Relaxed structures from a DFT study of an O vacancy near the interface of SiO2 on the polar faces of GaN

They can include metastable forms and reference structures, such as a clean host or a free molecule. Learned potentials proposed many of the starting structures, and made any amorphous part.

A periodic cell (Ga158H12N150O145Si66), relaxed in HSE06:
531
Lattice="11.0371 11.4701 0 -11.9201 11.4701 0 0.483 -0.349 25.1699" pbc="T T T"
N -9.171 8.864 0.442
N 2.292 8.856 0.404
N -3.006 7.227 0.512
N -3.463 18.712 0.517
N -6.881 11.133 0.608
N 4.579 11.121 0.64
N -2.075 4.209 0.705
N 3.246 5.798 0.725
N 0.128 6.516 0.741
N -6.06 8.028 0.692
N -2.54 15.68 0.707
N 5.827 16.368 0.744
N 2.79 17.22 0.729
N -0.319 17.969 0.726
N 1.022 3.495 0.838
N 5.414 8.014 0.763
N -0.762 9.601 0.844
N -5.679 16.378 0.753
N -1.21 21.055 0.827
N -1.161 1.211 0.901
N -3.753 10.37 0.851
N 7.718 10.375 0.853
N -10.03 11.946 0.852
N 1.46 11.965 0.851
N -1.606 12.685 0.919
N -4.72 13.416 0.902
N 6.76 13.41 0.896
N 0.574 14.963 0.866
N -7.803 14.214 0.958
N 3.682 14.212 0.993
Ga -7.4 9.366 1.22
Ga 4.068 9.354 1.23
Ga -3.449 5.456 1.266
Ga 1.884 7.087 1.28
Ga -1.216 7.771 1.27
Ga -4.273 8.564 1.326
Ga 7.194 8.571 1.344
Ga -10.448 10.105 1.321
Ga 1.037 10.119 1.321
Ga -8.199 12.377 1.348
Ga -3.91 16.93 1.262
Ga 1.444 18.548 1.271
Ga -1.665 19.226 1.257
Ga -2.497 2.455 1.431
Ga 2.782 4.037 1.4
Ga -0.339 4.769 1.362
Ga 5.008 6.217 1.434
Ga -5.158 11.603 1.386
Ga 6.311 11.601 1.393
Ga 3.283 12.375 1.386
Ga -2.943 13.928 1.442
Ga -0.798 16.23 1.371
Ga 4.569 17.687 1.371
Ga 0.57 1.728 1.496
Ga -2.023 10.917 1.501
Ga 9.454 10.912 1.49
Ga 0.122 13.197 1.509
Ga -6.035 14.679 1.521
Ga 5.451 14.679 1.529
Ga 2.328 15.485 1.452
N -7.386 9.333 3.219
N 4.085 9.332 3.234
N -1.668 19.262 3.246
N 2.769 4 3.347
N -0.327 4.743 3.319
N -3.414 5.513 3.256
N -6.488 6.27 3.312
N 1.899 7.068 3.261
N -1.227 7.796 3.254
N -4.287 8.551 3.279
N 7.193 8.556 3.296
N -10.456 10.085 3.28
N 1.027 10.09 3.28
N -5.167 11.606 3.345
N -8.241 12.378 3.328
N -0.774 16.211 3.327
N -3.862 16.985 3.257
N 1.459 18.532 3.252
N 0.585 1.697 3.414
N -2.525 2.456 3.383
N 4.989 6.268 3.358
N -2.061 10.865 3.423
N 9.419 10.864 3.413
N 6.31 11.608 3.351
N 3.238 12.378 3.353
N 0.142 13.165 3.428
N -2.969 13.927 3.393
N -6.05 14.678 3.437
N 5.431 14.679 3.442
N 2.326 15.465 3.382
Ga 0.121 6.541 3.907
Ga -2.971 7.277 3.939
Ga -6.063 8.065 3.92
Ga 5.415 8.069 3.934
Ga -9.129 8.831 3.929
Ga 2.347 8.833 3.943
Ga -0.735 9.561 3.948
Ga -0.321 18.01 3.905
Ga -3.412 18.747 3.941
Ga -1.178 21.027 3.944
Ga -1.188 1.188 4.019
Ga 1.007 3.493 3.987
Ga -2.098 4.257 3.959
Ga -5.157 5.014 3.981
Ga 3.211 5.784 3.956
Ga -3.843 10.33 3.97
Ga 7.638 10.334 3.975
Ga -6.935 11.096 3.955
Ga 4.545 11.092 3.968
Ga -10.008 11.863 3.958
Ga 1.469 11.865 3.974
Ga -1.633 12.659 4.028
Ga -4.73 13.386 4.008
Ga 6.752 13.387 4.01
Ga -7.838 14.17 3.99
Ga 3.647 14.17 4.009
Ga 0.558 14.962 4.003
Ga -2.547 15.729 3.965
Ga -5.598 16.477 3.993
Ga 2.778 17.259 3.95
N 1 3.472 5.92
N -2.106 4.254 5.91
N -5.172 5.013 5.927
N 3.225 5.771 5.9
N 0.126 6.532 5.878
N -2.973 7.286 5.9
N -6.053 8.059 5.893
N 5.426 8.061 5.905
N -9.128 8.837 5.891
N 2.349 8.838 5.902
N -0.73 9.567 5.901
N -3.843 10.33 5.925
N 7.637 10.334 5.929
N -6.933 11.098 5.919
N 4.546 11.098 5.931
N -10.025 11.86 5.912
N 1.453 11.861 5.924
N -4.746 13.394 5.944
N 6.734 13.395 5.945
N -7.844 14.174 5.944
N 0.556 14.943 5.932
N -2.549 15.725 5.915
N -5.613 16.479 5.936
N 2.789 17.244 5.896
N -0.314 18.002 5.877
N -3.414 18.755 5.903
N -1.173 21.036 5.897
N -1.191 1.173 5.965
N -1.634 12.643 5.973
N 3.638 14.174 5.957
Ga -0.329 4.74 6.525
Ga 1.904 7.046 6.506
Ga -1.208 7.8 6.535
Ga -2.065 10.828 6.543
Ga 9.416 10.829 6.542
Ga -8.269 12.373 6.546
Ga -2.982 13.932 6.535
Ga 8.5 13.932 6.533
Ga -0.773 16.212 6.53
Ga 1.465 18.517 6.503
Ga -1.649 19.27 6.535
Ga 0.596 1.682 6.557
Ga 2.75 4.002 6.553
Ga -3.423 5.518 6.589
Ga -6.493 6.281 6.569
Ga 4.984 6.279 6.569
Ga -4.291 8.555 6.567
Ga 7.189 8.556 6.57
Ga -7.366 9.319 6.567
Ga 4.112 9.319 6.578
Ga 1.014 10.09 6.578
Ga -5.165 11.606 6.562
Ga 6.316 11.608 6.568
Ga 3.211 12.372 6.556
Ga 0.153 13.152 6.567
Ga -6.063 14.693 6.553
Ga 5.419 14.697 6.555
Ga 2.31 15.475 6.556
Ga -3.865 16.988 6.595
Ga 0.574 21.56 6.567
N 1.925 7.048 8.433
N 1.485 18.518 8.431
N 0.607 1.671 8.515
N 2.717 4.012 8.492
N -0.338 4.717 8.469
N 4.988 6.274 8.533
N -1.217 7.801 8.489
N -4.282 8.558 8.532
N 7.197 8.559 8.534
N -7.352 9.316 8.543
N -2.045 10.812 8.492
N 9.435 10.813 8.491
N -5.156 11.609 8.517
N 6.323 11.611 8.523
N -8.278 12.374 8.497
N 3.201 12.374 8.507
N 0.165 13.141 8.523
N -3 13.927 8.462
N 8.48 13.926 8.46
N -6.077 14.7 8.499
N 5.403 14.702 8.501
N 2.277 15.484 8.496
N -0.781 16.188 8.473
N 4.547 17.744 8.532
N -1.657 19.271 8.489
N 0.574 21.564 8.543
N -3.447 5.511 8.552
N 4.126 9.317 8.551
N 1.014 10.095 8.552
N -3.888 16.982 8.557
Ga 0.156 6.521 8.998
Ga -1.653 12.645 9.009
Ga 9.828 12.645 9.006
Ga -0.284 17.993 8.998
Ga -2.106 4.222 9.122
Ga 2.331 8.797 9.139
Ga -6.933 11.134 9.113
Ga 4.546 11.135 9.122
Ga -4.757 13.419 9.122
Ga 6.723 13.421 9.126
Ga -7.872 14.2 9.054
Ga 3.609 14.201 9.059
Ga -2.549 15.693 9.126
Ga 1.891 20.268 9.134
Ga 0.975 3.462 9.178
Ga 3.213 5.774 9.171
Ga -2.968 7.285 9.194
Ga -6.018 8.027 9.2
Ga 5.461 8.026 9.202
Ga -0.733 9.545 9.203
Ga -3.806 10.342 9.16
Ga 7.674 10.343 9.161
Ga -10.013 11.867 9.217
Ga 1.466 11.868 9.225
Ga 0.534 14.934 9.181
Ga -5.658 16.456 9.235
Ga 5.822 16.457 9.237
Ga 2.773 17.246 9.173
Ga -3.409 18.756 9.194
Ga -1.172 21.016 9.2
N 0.217 6.519 10.864
N -1.687 12.654 10.885
N 9.792 12.654 10.882
N -7.935 14.229 10.937
N 3.545 14.228 10.943
N -0.223 17.99 10.864
N -2.124 4.204 11.059
N 3.224 5.766 11.094
N 2.372 8.8 11.086
N -3.739 10.368 11.108
N 7.741 10.369 11.108
N -6.947 11.15 11.093
N 4.532 11.15 11.102
N -4.797 13.424 11.069
N 6.681 13.426 11.075
N -2.566 15.675 11.064
N 2.784 17.237 11.096
N 1.931 20.272 11.083
N 0.895 3.429 11.199
N -2.972 7.268 11.172
N 5.482 8.05 11.221
N -5.997 8.05 11.22
N -0.69 9.485 11.241
N 0.453 14.901 11.203
N -5.707 16.425 11.248
N 5.772 16.425 11.25
N -3.412 18.741 11.171
N -1.129 20.956 11.239
N -9.991 11.875 11.277
N 1.487 11.876 11.284
Ga -7.351 9.341 11.458
Ga 4.127 9.34 11.46
Ga -0.379 4.841 11.598
Ga -0.82 16.314 11.601
Ga 0.435 1.573 11.685
Ga -1.134 7.595 11.66
Ga -1.942 10.907 11.669
Ga 9.539 10.908 11.665
Ga -5.124 11.629 11.688
Ga 6.356 11.629 11.691
Ga -8.174 12.517 11.721
Ga 3.305 12.517 11.734
Ga -0.007 13.045 11.686
Ga -3.001 13.883 11.653
Ga 8.48 13.884 11.653
Ga -6.203 14.588 11.71
Ga 5.275 14.587 11.718
Ga -1.575 19.067 11.66
Ga 2.714 3.998 11.777
Ga -3.461 5.446 11.764
Ga 1.891 6.998 11.774
Ga 2.273 15.469 11.78
Ga -3.904 16.92 11.763
Ga 1.45 18.471 11.773
Ga -4.212 8.62 11.876
Ga 7.268 8.621 11.875
Ga 1.092 10.031 11.915
Ga 0.653 21.502 11.916
Ga 4.908 6.266 11.956
Ga 4.469 17.737 11.957
O -0.856 6.029 13.055
O -1.3 17.509 13.054
O -0.976 11.79 13.174
O 10.516 11.796 13.168
O -7.04 13.512 13.19
O 4.42 13.505 13.203
H 2.723 3.932 13.306
H 1.67 6.93 13.287
H 2.284 15.398 13.309
H 1.228 18.407 13.286
O -5.293 11.297 13.425
O 6.203 11.316 13.432
O -2.987 13.453 13.414
O 8.508 13.461 13.414
O -3.295 5.284 13.552
O -3.743 16.778 13.552
O -4.086 8.942 13.668
O 7.396 8.949 13.665
O 1.475 9.749 13.657
O -10.007 9.753 13.661
O 4.769 6.378 13.781
O 4.342 17.839 13.784
Si -1.88 5.563 14.242
Si -2.109 12.391 14.238
Si 9.383 12.394 14.235
Si -2.325 17.041 14.24
Si -4.421 10.357 14.387
Si 7.071 10.364 14.386
O -3 11.122 14.732
O 8.497 11.121 14.727
Si -6.975 13.873 14.796
Si 4.491 13.866 14.811
O 3.12 8.038 14.946
O -5.879 15.084 14.886
O 5.599 15.069 14.884
O 2.706 19.523 14.922
O -1.345 4.243 14.978
Si -9.109 9.468 14.951
Si 2.366 9.465 14.951
O -7.952 10.613 14.986
O 3.544 10.591 14.973
O -1.794 15.709 14.958
Si 3.912 6.643 15.124
Si 3.474 18.117 15.117
O 2.81 5.448 15.319
O -1.881 6.81 15.274
O -8.434 14.347 15.299
O 3.045 14.364 15.33
O 2.359 16.931 15.299
O -2.312 18.275 15.287
O -0.899 1.667 15.453
O -1.353 13.139 15.453
O 0.965 3.483 15.695
O -5.387 10.232 15.695
O 6.109 10.238 15.697
O -6.512 12.648 15.727
O 4.943 12.637 15.746
O 0.519 14.955 15.672
Si -0.601 3.186 15.94
Si 2.483 3.984 15.92
Si -1.046 14.661 15.927
Si 2.028 15.476 15.919
O -4.129 5.808 16.03
Si 4.731 11.043 15.982
Si -6.751 11.061 15.98
O -4.56 17.275 16.04
Si -5.156 15.751 16.176
Si 6.319 15.751 16.167
O 1.495 9.562 16.294
O 1.063 20.994 16.302
Si -2.982 6.912 16.438
Si -3.416 18.379 16.448
O -6.718 6.738 16.541
O 4.776 6.741 16.535
O -3.316 8.486 16.67
O 8.167 8.483 16.674
O -4.031 14.733 16.713
O 7.447 14.738 16.706
O -1.015 9.854 16.846
O -1.44 21.29 16.869
O -6.304 15.878 17.314
O 5.169 15.874 17.305
O -1.15 3.305 17.476
O 2.648 4.048 17.502
Si -2.487 9.623 17.49
Si 0.454 9.563 17.496
Si 9.002 9.609 17.502
O 4.252 10.73 17.495
O -7.232 10.792 17.499
O -1.585 14.798 17.465
O 2.15 15.582 17.502
Si 0.034 21.015 17.515
O -3.403 10.94 17.688
O 8.096 10.935 17.693
Si 5.254 5.898 17.858
O -2.385 6.427 17.86
Si 4.81 17.362 17.858
O -2.824 17.905 17.875
Si -2.681 3.166 18.05
Si -3.11 14.644 18.05
O 0.475 8.122 18.259
O 0.08 19.595 18.317
O 0.876 10.748 18.534
O -10.588 10.753 18.528
O -4.895 6.388 18.687
O 6.583 6.39 18.699
O -3.348 13.259 18.826
O 8.086 13.255 18.823
Si 2.725 4.821 18.896
O 4.035 5.781 18.908
Si 2.29 16.289 18.925
O 3.611 17.235 18.928
O -2.113 9.18 19.007
O 9.358 9.165 19.023
Si 4.427 11.206 19.032
Si -7.047 11.273 19.032
Si 7.55 11.745 19.002
Si -3.922 11.762 19
O -3.135 4.326 19.096
O 1.411 5.737 19.13
Si -3.361 5.933 19.058
O -3.573 15.799 19.098
Si -3.801 17.406 19.07
O -5.509 11.731 19.171
O 5.965 11.66 19.181
O 1.013 17.231 19.243
O 3.54 12.545 19.258
O -7.939 12.604 19.288
Si 0.955 7.236 19.53
Si 0.542 18.734 19.613
O 2.442 15.046 19.925
O 2.867 3.627 19.953
O -7.46 10.026 20.011
O 4.004 9.971 20.03
O 2.267 7.953 20.134
Si -10.737 11.297 20.053
Si 0.747 11.259 20.073
O 1.628 1.367 20.268
O -3.336 11.056 20.341
O 8.149 11.06 20.348
O 1.246 12.775 20.341
Si -8.818 13.542 20.282
Si 2.71 13.501 20.279
O 1.819 19.486 20.256
O -2.888 6.593 20.445
Si -2.055 10.082 20.357
Si 9.423 10.078 20.364
O -0.796 11.079 20.492
O 10.688 11.069 20.483
O -3.329 18.061 20.461
O -0.257 7.095 20.621
O -0.701 18.58 20.664
Si 2.832 9.248 20.912
Si -8.616 9.351 20.942
O 1.633 10.319 21.035
O -9.807 10.436 21.046
Si -1.715 7.337 21.278
Si -2.166 18.813 21.304
O -2.002 8.921 21.462
O -2.452 20.399 21.48
O 3.608 13.636 21.61
O -8.004 13.646 21.67
O -6.537 11.551 22.348
O 3.125 8.694 22.431
O 4.819 11.457 22.431
O -8.234 8.928 22.47
O -1.825 6.742 22.805
Si -7.105 12.97 22.808
Si 4.426 12.961 22.814
O -2.29 18.241 22.838
O 4.906 4.612 23.44
O -5.748 8.969 23.42
O 2.502 5.717 23.495
O 5.467 8.825 23.522
O 5.676 13.724 23.512
O 4.504 15.94 23.538
O -0.866 16.083 23.547
O 0.698 19.112 23.522
O -1.627 2.291 23.595
O -0.313 4.639 23.596
O 0.854 7.876 23.629
O -2.128 13.714 23.628
O -5.943 13.795 23.578
O -3.564 15.878 23.643
O 1.907 16.512 23.577
O 1.124 1.178 23.738
O -3.057 4.462 23.655
O 6.968 6.548 23.699
O -4.495 6.574 23.659
O -3.144 8.642 23.833
Si 2.191 8.746 23.772
O 8.235 8.653 23.818
O 1.814 10.316 23.806
Ga 5.536 10.594 23.823
Ga -5.866 10.711 23.782
O -1.558 10.665 23.844
O 9.857 10.682 23.823
O -4.121 11.227 23.82
O 7.261 11.165 23.809
O 0.681 12.697 23.762
O 3.85 18.381 23.808
Si 1.858 20.169 23.788
Ga 0.766 6.058 23.944
Si -2.938 7.054 23.938
O -9.83 10.196 23.882
Ga -5.348 15.558 23.947
Ga 0.339 17.364 23.937
O -8.221 12.494 23.953
O 3.254 12.681 23.968
Ga 6.207 15.485 23.955
Si -3.419 18.548 23.954
Ga -0.624 0.906 24.099
Si -1.619 3.82 24.053
Si 3.968 5.708 24.109
Si -5.732 7.567 24.093
Ga -1.059 12.377 24.114
Si -2.132 15.253 24.05
Si 3.355 16.854 24.104
Si 5.619 7.404 24.177
Si -3.021 10.174 24.254
Si 8.408 10.173 24.253
Si -9.605 11.743 24.265
Si 1.915 11.843 24.27
H 1.486 3.065 24.989
H -0.341 9.338 24.995
H -4.258 13.042 25.047
H 7.191 13.029 25.042
H 1.067 14.557 25.015
H -0.777 20.82 24.982
H -7.216 13.882 25.114
H 4.206 13.873 25.148
